Relaxed structures: In0.1875Ga0.8125As0.5625P0.4375/In0.125Al0.875P on GaAs(001)

Each layer is strained to the substrate's lattice, and an alloy is one quasirandom cell.

A superlattice of the two layers (Al20As13Ga20In8P35), relaxed in r2SCAN:
96
Lattice="7.9917 0 0 0 7.9917 0 0 0 32.9814" pbc="T T T"
Ga 0.03 4.007 0.729
Ga 3.969 4.014 0.731
In 0.068 7.969 0.753
Ga 3.93 7.956 0.761
As 5.98 3.989 2.112
As 2.018 4.015 2.178
As 5.903 7.987 2.189
P 2.098 7.961 2.255
Ga 2.077 1.967 3.549
Ga 5.927 2.01 3.56
Ga 2.038 6.011 3.602
Ga 5.968 5.97 3.552
P 7.973 5.93 4.83
As 0.005 2.057 4.877
P 4.028 5.997 4.932
P 4.001 1.98 4.961
Ga 4.012 4.007 6.226
Ga 7.972 4.066 6.263
Ga 4.022 7.963 6.316
In 7.964 7.923 6.372
As 2.02 4.103 7.607
As 5.962 4.012 7.701
P 2.114 7.878 7.708
P 5.878 7.98 7.806
In 2.028 1.985 9.088
Ga 5.941 1.977 9.107
Ga 2.089 6.006 9.129
Ga 5.907 6.02 9.15
As 7.893 2.065 10.541
As 0.009 5.94 10.454
P 3.99 6.009 10.569
As 4.074 1.983 10.659
Ga 4.008 4.066 11.93
Ga 7.967 4.024 11.966
Ga 3.979 7.923 12.019
In 0.026 7.976 12.059
As 2.021 4.006 13.336
As 5.96 4.038 13.39
P 2.114 7.982 13.475
As 5.89 7.962 13.528
Ga 2.093 1.993 14.766
Ga 5.902 2.041 14.821
Ga 2.04 5.998 14.782
Ga 5.958 5.958 14.901
As 0.017 2.098 16.088
P 0.041 5.904 16.083
P 3.98 2.018 16.234
P 3.954 5.98 16.212
Al 0.038 4.057 17.544
In 0.03 7.95 17.547
Al 3.97 7.977 17.535
Al 3.963 4.018 17.555
P 5.998 4.11 18.807
P 1.999 4.006 18.931
P 5.891 7.89 18.895
P 2.103 0.003 19.002
Al 2.012 2.015 20.284
In 5.984 2.023 20.255
Al 2.02 5.988 20.289
Al 5.974 5.982 20.271
P 4 5.984 21.627
P 7.99 5.997 21.591
P 0.093 2 21.674
P 3.905 2.01 21.697
Al 0.015 4.013 22.95
Al 3.984 4.009 22.96
Al 0.013 7.979 22.951
Al 3.984 7.981 22.962
P 5.986 3.995 24.25
P 5.998 0.003 24.269
P 2.008 4.007 24.272
P 1.995 7.984 24.291
Al 2.01 2.012 25.591
Al 5.982 2.01 25.586
Al 2.009 5.984 25.585
Al 5.981 5.984 25.579
P 0.007 5.899 26.847
P 3.998 1.989 26.941
P 7.991 2.092 26.871
P 3.987 6.002 26.915
Al 3.988 4.01 28.237
Al 0.013 4.01 28.268
In 0.019 7.978 28.283
Al 3.982 7.975 28.277
P 5.977 4.089 29.54
P 2.022 3.995 29.6
P 5.893 7.891 29.655
P 2.101 7.991 29.732
Al 2.035 2.034 30.987
In 5.954 2.024 31.016
Al 2.026 5.954 30.983
Al 5.962 5.958 31.001
P 0.112 2.088 32.344
P 0.009 5.895 32.261
P 3.981 5.977 32.36
P 3.88 1.996 32.462
